Relaxed structures: Cu3Au(111) on Sn-ended Zr2SnC(0001) (211 MAX structure)

The metal film is strained to fit the substrate, and the learned potential PET-MAD placed it. DFT then relaxed the substrate's upper half and the film's two nearest planes, with the rest of the film rigid.

The substrate's slab alone (14 C, 14 Sn and 28 Zr atoms), relaxed in r2SCAN+rVV10:
56
Lattice="-1.6828 8.7439 0 -8.4138 2.9146 0 0 0 32.1863" pbc="T T F"
Zr -3.367 1.947 5.5
Zr -8.415 4.862 5.5
Zr -5.05 4.862 5.5
Zr -1.684 4.862 5.5
Zr -6.733 7.777 5.5
Zr -3.367 7.777 5.5
Zr -8.415 10.691 5.5
C -0.001 0.004 6.723
C -5.05 2.919 6.723
C -1.684 2.919 6.723
C -6.732 5.834 6.723
C -3.367 5.834 6.723
C -8.415 8.748 6.723
C -5.05 8.748 6.723
Zr -1.684 0.976 7.977
Zr -6.732 3.89 7.977
Zr -3.367 3.89 7.977
Zr -8.415 6.805 7.977
Zr -5.05 6.805 7.977
Zr -1.684 6.805 7.977
Zr -6.732 9.72 7.977
Sn -3.365 1.943 10.399
Sn -8.414 4.858 10.399
Sn -5.048 4.858 10.399
Sn -1.683 4.858 10.399
Sn -6.731 7.772 10.399
Sn -3.365 7.772 10.399
Sn -8.414 10.687 10.399
Zr -1.675 0.974 12.811
Zr -6.735 3.887 12.805
Zr -3.362 3.889 12.799
Zr -8.412 6.801 12.799
Zr -5.041 6.807 12.8
Zr -1.683 6.811 12.807
Zr -6.727 9.723 12.799
C -8.411 8.751 14.048
C 0 0.005 14.076
C -5.049 2.917 14.05
C -1.676 2.915 14.055
C -6.73 5.831 14.052
C -3.362 5.838 14.056
C -5.038 8.749 14.056
Zr -3.364 1.952 15.299
Zr -8.407 4.865 15.322
Zr -5.045 4.861 15.288
Zr -1.676 4.859 15.289
Zr -6.726 7.781 15.282
Zr -3.368 7.779 15.33
Zr -8.41 10.687 15.311
Sn -3.351 3.926 17.822
Sn -5.12 6.754 17.834
Sn -8.343 6.875 17.831
Sn -6.715 9.719 17.846
Sn -1.714 1.04 17.914
Sn -6.68 3.871 17.875
Sn -1.692 6.713 17.891

The substrate's slab alone (14 C, 14 Sn and 28 Zr atoms), relaxed in r2SCAN+rVV10:
56
Lattice="-1.6828 8.7439 0 -8.4138 2.9146 0 0 0 32.1863" pbc="T T F"
Zr -3.367 1.947 5.5
Zr -8.415 4.862 5.5
Zr -5.05 4.862 5.5
Zr -1.684 4.862 5.5
Zr -6.733 7.777 5.5
Zr -3.367 7.777 5.5
Zr -8.415 10.691 5.5
C -0.001 0.004 6.723
C -5.05 2.919 6.723
C -1.684 2.919 6.723
C -6.732 5.834 6.723
C -3.367 5.834 6.723
C -8.415 8.748 6.723
C -5.05 8.748 6.723
Zr -1.684 0.976 7.977
Zr -6.732 3.89 7.977
Zr -3.367 3.89 7.977
Zr -8.415 6.805 7.977
Zr -5.05 6.805 7.977
Zr -1.684 6.805 7.977
Zr -6.732 9.72 7.977
Sn -3.365 1.943 10.399
Sn -8.414 4.858 10.399
Sn -5.048 4.858 10.399
Sn -1.683 4.858 10.399
Sn -6.731 7.772 10.399
Sn -3.365 7.772 10.399
Sn -8.414 10.687 10.399
Zr -1.683 0.971 12.805
Zr -6.731 3.886 12.805
Zr -3.365 3.886 12.805
Zr -8.414 6.801 12.805
Zr -5.048 6.801 12.805
Zr -1.683 6.801 12.805
Zr -6.731 9.715 12.805
C 0 0 14.052
C -5.048 2.914 14.052
C -1.683 2.914 14.052
C -6.731 5.829 14.052
C -3.366 5.829 14.052
C -8.414 8.744 14.052
C -5.048 8.744 14.052
Zr -3.365 1.944 15.295
Zr -8.414 4.858 15.295
Zr -5.048 4.858 15.295
Zr -1.683 4.858 15.295
Zr -6.731 7.773 15.295
Zr -3.365 7.773 15.295
Zr -8.414 10.687 15.295
Sn -1.683 0.97 17.868
Sn -6.731 3.885 17.868
Sn -3.366 3.885 17.868
Sn -8.414 6.799 17.868
Sn -5.049 6.799 17.868
Sn -1.683 6.799 17.868
Sn -6.731 9.714 17.868

The strained film alone (12 Au and 36 Cu atoms), relaxed in r2SCAN+rVV10:
48
Lattice="-1.6828 8.7439 0 -8.4138 2.9146 0 0 0 32.1863" pbc="T T F"
Cu -1.643 0.899 20.139
Au -5.821 2.346 20.051
Cu -3.291 2.802 20.139
Au -0.773 3.318 20.051
Cu -7.48 4.31 20.139
Cu -5.008 4.785 20.139
Cu -2.431 5.282 20.139
Cu -6.656 6.688 20.139
Au -4.138 7.204 20.051
Cu -1.608 7.659 20.139
Cu -8.374 8.671 20.139
Cu -5.797 9.168 20.139
Au -0.21 0.404 22.297
Cu -4.42 1.862 22.276
Cu -1.89 2.349 22.275
Cu -6.099 3.801 22.276
Au -3.576 4.29 22.297
Cu -1.051 4.772 22.276
Cu -7.786 5.748 22.276
Cu -5.256 6.235 22.275
Cu -2.737 6.72 22.276
Au -6.941 8.176 22.297
Cu -4.417 8.659 22.276
Cu -8.621 10.122 22.275
Au -3.013 1.378 24.456
Cu -0.488 1.864 24.456
Cu -7.219 2.835 24.456
Cu -4.695 3.321 24.456
Cu -2.171 3.807 24.456
Au -6.378 5.264 24.456
Cu -3.854 5.75 24.456
Au -1.33 6.236 24.456
Cu -8.061 7.207 24.456
Cu -5.537 7.693 24.456
Cu -3.013 8.179 24.456
Cu -7.219 9.636 24.456
Cu -1.61 0.892 26.602
Au -5.817 2.349 26.602
Cu -3.293 2.835 26.602
Au -0.769 3.321 26.602
Cu -7.5 4.293 26.602
Cu -4.976 4.778 26.602
Cu -2.452 5.264 26.602
Cu -6.659 6.721 26.602
Au -4.134 7.207 26.602
Cu -1.61 7.693 26.602
Cu -8.341 8.665 26.602
Cu -5.817 9.15 26.602
